Relaxed structures: Pt(001) on K-ended KMgF3(001) (cubic perovskite structure)

The metal film is strained to fit the substrate, and the learned potential PET-MAD placed it. DFT then relaxed the substrate's upper half and the film's two nearest planes, with the rest of the film rigid.

The substrate's slab alone (45 F, 15 K and 15 Mg atoms), relaxed in r2SCAN+rVV10:
75
Lattice="3.9621 7.9243 0 -7.9243 3.9621 0 0 0 30.0127" pbc="T T F"
F -3.962 1.981 5.501
F 0 1.981 5.501
F -5.943 3.962 5.5
F -1.981 3.962 5.5
F 1.981 3.962 5.5
F -3.962 5.943 5.501
F 0 5.943 5.501
F -1.981 7.924 5.5
F 1.981 7.924 5.5
F -3.962 9.905 5.501
Mg -1.981 1.981 5.614
Mg -5.943 5.943 5.614
Mg -1.981 5.943 5.614
Mg 1.981 5.943 5.614
Mg -1.981 9.905 5.614
K 0 0 7.5
F -1.981 1.981 7.549
K -3.962 3.962 7.5
K 0 3.962 7.5
F -5.943 5.943 7.549
F -1.981 5.943 7.549
F 1.981 5.943 7.549
K -3.962 7.924 7.5
K 0 7.924 7.5
F -1.981 9.905 7.549
F -3.962 1.981 9.528
Mg -1.981 1.981 9.528
F 0 1.981 9.528
F -5.943 3.962 9.528
F -1.981 3.962 9.528
F 1.981 3.962 9.528
Mg -5.943 5.943 9.528
F -3.962 5.943 9.528
Mg -1.981 5.943 9.528
F 0 5.943 9.528
Mg 1.981 5.943 9.528
F -1.981 7.924 9.528
F 1.981 7.924 9.528
F -3.962 9.905 9.528
Mg -1.981 9.905 9.528
K 0 0 11.509
F -1.981 1.981 11.509
K -3.962 3.962 11.509
K 0 3.962 11.509
F -5.943 5.943 11.509
F -1.981 5.943 11.509
F 1.981 5.943 11.509
K -3.962 7.924 11.509
K 0 7.924 11.509
F -1.981 9.905 11.509
F -3.962 1.981 13.48
Mg -1.981 1.981 13.509
F 0 1.981 13.48
F -5.943 3.962 13.48
F -1.981 3.962 13.48
F 1.981 3.962 13.48
Mg -5.943 5.943 13.509
F -3.962 5.943 13.48
Mg -1.981 5.943 13.509
F 0 5.943 13.48
Mg 1.981 5.943 13.509
F -1.981 7.924 13.48
F 1.981 7.924 13.48
F -3.962 9.905 13.48
Mg -1.981 9.905 13.509
K 0 0 15.407
K -3.962 3.962 15.407
K 0.001 3.962 15.407
K -3.962 7.924 15.407
K 0 7.924 15.407
F -1.981 1.981 15.475
F -5.943 5.943 15.475
F -1.981 5.943 15.475
F 1.981 5.943 15.475
F -1.981 9.905 15.475

The strained film alone (40 Pt atoms), relaxed in r2SCAN+rVV10:
40
Lattice="3.9621 7.9243 0 -7.9243 3.9621 0 0 0 30.0127" pbc="T T F"
Pt 1.08 2.855 17.843
Pt -1.694 3.252 17.843
Pt -4.467 3.648 17.843
Pt -7.241 4.044 17.843
Pt 1.476 5.629 17.843
Pt -1.298 6.025 17.843
Pt -4.071 6.421 17.843
Pt 1.872 8.402 17.843
Pt -0.902 8.799 17.843
Pt -3.675 9.195 17.843
Pt -0.504 1.669 19.723
Pt -3.277 2.066 19.723
Pt -0.107 4.443 19.723
Pt -2.881 4.839 19.723
Pt -5.654 5.235 19.723
Pt 3.062 6.82 19.723
Pt 0.289 7.216 19.723
Pt -2.485 7.612 19.723
Pt -5.258 8.009 19.723
Pt -2.089 10.386 19.723
Pt 1.084 2.862 21.624
Pt -1.69 3.258 21.624
Pt -4.463 3.654 21.624
Pt -7.237 4.051 21.624
Pt 1.48 5.635 21.624
Pt -1.294 6.032 21.624
Pt -4.067 6.428 21.624
Pt 1.876 8.409 21.624
Pt -0.898 8.805 21.624
Pt -3.671 9.201 21.624
Pt -0.501 1.673 23.587
Pt -3.275 2.07 23.587
Pt -0.105 4.447 23.587
Pt -2.879 4.843 23.587
Pt -5.652 5.239 23.587
Pt 3.065 6.824 23.587
Pt 0.291 7.22 23.587
Pt -2.482 7.616 23.587
Pt -5.256 8.013 23.587
Pt -2.086 10.39 23.587
